Relaxed structures: In0.375Al0.4375Ga0.1875As/In0.625Al0.375P0.5Sb0.5 on InP(001)

Each layer is strained to the substrate's lattice, and an alloy is one quasirandom cell.

Bulk In0.625Al0.375P0.5Sb0.5, strained in its (001) plane (6 Al, 10 In, 8 P and 8 Sb atoms), relaxed in r2SCAN+rVV10:
32
Lattice="8.3226 0 0 0 8.3226 0 0 0 12.4081" pbc="T T T"
In 4.069 4.136 0.717
Al 0.156 4.325 0.852
Al 4.134 8.314 0.851
In 8.31 8.243 0.975
P 2.203 0.062 2.254
P 2.034 4.128 2.263
P 6.086 8.271 2.299
Sb 6.317 4.198 2.376
Al 2.077 2.083 3.518
Al 6.251 1.87 3.686
In 2.164 6.263 3.713
Al 6.085 6.435 3.823
Sb 0.068 1.888 5.235
Sb 4.116 2.074 5.17
P 4.2 6.348 5.214
Sb 8.247 6.364 5.355
In 4.196 4.348 6.718
In 8.275 4.086 6.904
In 4.057 8.233 6.915
Al 0.207 8.317 7.083
P 2.069 8.235 8.517
Sb 6.33 8.27 8.518
Sb 2.15 4.189 8.552
Sb 6.151 4.211 8.638
In 2.206 1.901 10.09
In 6.044 2.03 10.271
In 2.086 6.357 10.269
In 6.264 6.282 10.452
P 4.077 1.903 11.828
Sb 0.019 2.165 11.774
P 4.118 6.385 11.844
P 0.073 6.217 11.857

A superlattice of the two layers (21 Al, 24 As, 5 Ga, 22 In, 12 P and 12 Sb atoms), relaxed in r2SCAN:
96
Lattice="8.3226 0 0 0 8.3226 0 0 0 35.8701" pbc="T T T"
In 8.289 4.123 0.745
In 4.197 4.269 0.677
Al 4.159 8.238 0.671
In 0.018 0.028 0.842
As 2.236 8.301 2.222
As 6.102 8.319 2.23
As 2.1 4.18 2.269
As 6.222 4.166 2.349
Ga 6.177 2.049 3.65
Ga 2.145 2.066 3.584
Al 2.113 6.258 3.617
Al 6.21 6.275 3.657
As 0.029 1.979 4.909
As 0.024 6.351 4.936
As 4.13 2.084 5.074
As 4.137 6.236 5.054
Al 0.049 0.008 6.394
In 0.056 4.155 6.409
Al 4.127 4.165 6.436
Al 4.127 8.317 6.421
As 6.254 0.005 7.671
As 6.147 4.159 7.792
As 2.085 8.318 7.86
As 2.199 4.161 7.977
Ga 2.123 2.041 9.313
In 6.215 2.043 9.306
Al 2.118 6.273 9.314
In 6.213 6.281 9.302
As 0.103 2.089 10.716
As 0.103 6.225 10.708
As 4.074 1.959 10.835
As 4.066 6.365 10.832
Al 4.135 0 12.334
In 0.053 4.159 12.321
In 4.128 4.159 12.278
In 0.035 8.316 12.269
As 6.231 4.166 13.845
As 2.158 8.311 13.811
As 6.178 8.311 13.763
As 2.114 4.155 13.939
Ga 2.1 2.028 15.221
Ga 6.236 2.062 15.166
Al 2.114 6.275 15.218
Al 6.229 6.254 15.193
As 0.014 6.178 16.534
As 4.185 1.963 16.569
As 8.316 2.13 16.554
As 4.171 6.355 16.591
In 4.11 4.142 18.015
Al 0.104 4.166 17.971
Al 4.172 0.009 18.084
In 8.301 8.305 18.087
P 2.184 0.072 19.415
P 1.985 4.089 19.425
P 6.123 8.286 19.514
Sb 6.363 4.177 19.631
Al 2.067 2.072 20.723
Al 6.257 1.862 20.935
In 2.124 6.251 20.873
Al 6.114 6.439 21.037
Sb 4.102 2.069 22.389
P 4.182 6.341 22.383
Sb 0.077 1.884 22.47
Sb 8.256 6.367 22.587
In 4.185 4.356 23.932
In 8.273 4.085 24.137
In 4.048 8.217 24.126
Al 0.205 8.317 24.317
P 2.064 8.239 25.748
Sb 6.322 8.27 25.748
Sb 2.145 4.195 25.79
Sb 6.142 4.211 25.867
In 2.186 1.903 27.334
In 6.051 2.031 27.516
In 2.067 6.367 27.509
In 6.264 6.283 27.693
P 4.067 1.901 29.059
Sb 0.015 2.17 29.058
P 0.067 6.22 29.126
P 4.105 6.404 29.071
In 4.035 4.147 30.329
Al 4.122 8.32 30.51
Al 0.157 4.338 30.556
In 8.298 8.239 30.675
P 2.213 0.065 31.946
P 2.064 4.15 31.955
Sb 6.253 4.227 32
P 6.05 8.277 31.987
Al 2.108 2.094 33.212
Al 6.186 1.921 33.325
In 2.231 6.284 33.445
Al 6.011 6.422 33.506
Sb 0.018 2.027 34.807
Sb 4.119 2.016 34.925
Sb 8.214 6.287 34.924
P 4.223 6.367 35.067
